Relaxed crystal structures

MnTi2S6 (P-3m1), relaxed in r2SCAN:
{"group": "P-3m1", "cell": {"a": 3.408, "c": 17.797}, "sites": [["Mn", "1a", 0, 0, 0], ["Ti", "2c", 0, 0, 0.332], ["S", "2d", "1/3", "2/3", 0.0724], ["S", "2d", "1/3", "2/3", 0.4111], ["S", "2d", "1/3", "2/3", 0.747]]}

MnTi2S6 (P-3m1), relaxed in r2SCAN+U:
{"group": "P-3m1", "cell": {"a": 3.443, "c": 17.87}, "sites": [["Mn", "1a", 0, 0, 0], ["Ti", "2c", 0, 0, 0.332], ["S", "2d", "1/3", "2/3", 0.0726], ["S", "2d", "1/3", "2/3", 0.4103], ["S", "2d", "1/3", "2/3", 0.7463]]}

MgCr2Se4 (C2/m), relaxed in r2SCAN:
{"group": "I2/m", "cell": {"a": 6.4, "b": 3.696, "c": 12.349, "beta": 90.3}, "sites": [["Mg", "2a", 0, 0, 0], ["Cr", "4i", 0.9889, 0, 0.257], ["Se", "4i", 0.3379, 0, 0.3616], ["Se", "4i", 0.3294, 0, 0.8657]]}
